Relaxed structures from a DFT study of the gas-phase reaction Hf(MeCp)2(CH3)2 + Si(O)(OSiH3)2 → Hf(OSi(CH3)(OSiH3)2)(MeCp)2(CH3); second reactant: a molecular model of a silanone, surface modeled: silica

They can include metastable forms and fragments. Learned potentials proposed many of the starting structures.

A free molecule (14 C, 26 H, 1 Hf, 3 O and 3 Si atoms, singlet), relaxed in ωB97X-D3(BJ):
47
pbc="F F F"
Hf 0.795 0.335 1.004
C -0.438 -1.042 2.306
H -0.525 -2.043 1.852
H -0.043 -1.181 3.327
H -1.464 -0.646 2.408
C 1.014 -2.896 -0.373
H 0.015 -2.54 -0.664
H 1.46 -3.396 -1.247
H 0.882 -3.647 0.419
C 1.888 -1.767 0.1
C 2.362 -0.689 -0.687
H 2.132 -0.533 -1.741
C 3.129 0.171 0.138
H 3.638 1.078 -0.185
C 3.149 -0.385 1.446
H 3.669 0.025 2.311
C 2.383 -1.575 1.419
H 2.193 -2.236 2.264
C -2.068 2.359 1.343
H -2.6 1.539 1.847
H -2.228 2.247 0.261
H -2.527 3.309 1.661
C -0.603 2.336 1.676
C 0.456 2.821 0.863
H 0.34 3.252 -0.133
C 1.68 2.62 1.547
H 2.669 2.897 1.186
C 1.386 2.001 2.789
H 2.109 1.714 3.553
C -0.019 1.833 2.866
H -0.564 1.385 3.696
C -1.116 1.941 -2.802
H -1.561 1.894 -3.808
H -1.721 2.628 -2.191
H -0.104 2.363 -2.898
Si -1.043 0.26 -2.034
O -0.438 0.291 -0.549
O -2.551 -0.392 -1.972
Si -3.285 -1.255 -0.782
H -3.628 -0.381 0.368
H -2.41 -2.358 -0.307
H -4.532 -1.831 -1.345
O -0.133 -0.715 -2.997
Si -0.389 -2.12 -3.796
H -1.249 -3.04 -3.007
H 0.929 -2.766 -4.025
H -1.039 -1.862 -5.108

The reactants' complex (14 C, 26 H, 1 Hf, 3 O and 3 Si atoms, singlet), relaxed in ωB97X-D3(BJ):
47
pbc="F F F"
Hf 0.796 0.397 1.184
C -0.265 -0.353 3.02
H 0.357 -0.277 3.929
H -0.572 -1.408 2.933
H -1.176 0.243 3.208
C -1.151 0.077 -0.284
H -1.021 -0.798 0.377
H -0.229 0.468 -0.765
H -1.795 0.861 0.127
C 0.271 -3.098 0.617
H 0.762 -4.083 0.623
H -0.32 -3.018 -0.31
H -0.396 -3.058 1.492
C 1.312 -2.014 0.648
C 1.711 -1.242 -0.479
H 1.226 -1.331 -1.46
C 2.756 -0.375 -0.08
H 3.287 0.324 -0.725
C 3.012 -0.601 1.303
H 3.782 -0.117 1.903
C 2.124 -1.618 1.745
H 2.071 -2.026 2.754
C 0.068 3.146 -0.997
H 0.087 4.24 -1.126
H 0.688 2.707 -1.791
H -0.969 2.813 -1.151
C 0.582 2.786 0.371
C -0.184 2.673 1.566
H -1.266 2.786 1.639
C 0.695 2.414 2.646
H 0.408 2.287 3.688
C 2.008 2.321 2.125
H 2.916 2.143 2.7
C 1.935 2.557 0.721
H 2.777 2.587 0.031
O -0.75 -1.827 -2.327
Si -1.796 -0.771 -1.897
O -3.315 -1.278 -1.51
Si -3.828 -2.838 -1.508
H -5.245 -2.835 -1.054
H -3.758 -3.453 -2.856
H -3.036 -3.659 -0.552
O -1.971 0.534 -2.907
Si -0.899 0.826 -4.115
H -1.211 2.177 -4.659
H 0.496 0.875 -3.586
H -0.971 -0.165 -5.214
